Relaxed crystal structures

Ba2BiAt (R-3m), relaxed in r2SCAN+rVV10:
{"group": "R-3m", "cell": {"a": 5.129, "c": 25.035}, "sites": [["Ba", "6c", 0, 0, 0.261], ["Bi", "3a", 0, 0, 0], ["At", "3b", 0, 0, 0.5]]}

Ba2BiAt (P63/mmc), relaxed in r2SCAN+rVV10:
{"group": "P6_3/mmc", "cell": {"a": 5.088, "c": 17.105}, "sites": [["Ba", "4f", "1/3", "2/3", 0.1068], ["Bi", "2a", 0, 0, 0], ["At", "2d", "1/3", "2/3", 0.75]]}

CsBa2Bi (R-3m), relaxed in r2SCAN+rVV10:
{"group": "R-3m", "cell": {"a": 5.105, "c": 39.167}, "sites": [["Ba", "6c", 0, 0, 0.2862], ["Bi", "3a", 0, 0, 0], ["Cs", "3b", 0, 0, 0.5]]}

Ba2BiAt (R-3m), relaxed in r2SCAN:
{"group": "R-3m", "cell": {"a": 5.165, "c": 25.424}, "sites": [["Ba", "6c", 0, 0, 0.262], ["Bi", "3a", 0, 0, 0], ["At", "3b", 0, 0, 0.5]]}

Ba2BiAt (I41/amd), relaxed in r2SCAN+rVV10:
{"group": "I4_1/amd", "origin": 1, "cell": {"a": 7.157, "c": 14.631}, "sites": [["Ba", "8e", 0, 0, 0.2345], ["Bi", "4a", 0, 0, 0], ["At", "4b", 0, 0, 0.5]]}

Ba2BiAt (Fd-3m), relaxed in r2SCAN+rVV10:
{"group": "Fd-3m", "origin": 2, "cell": {"a": 14.49}, "sites": [["Ba", "32e", 0.2389, 0.2389, 0.2389], ["Bi", "16c", 0, 0, 0], ["At", "16d", 0.5, 0.5, 0.5]]}
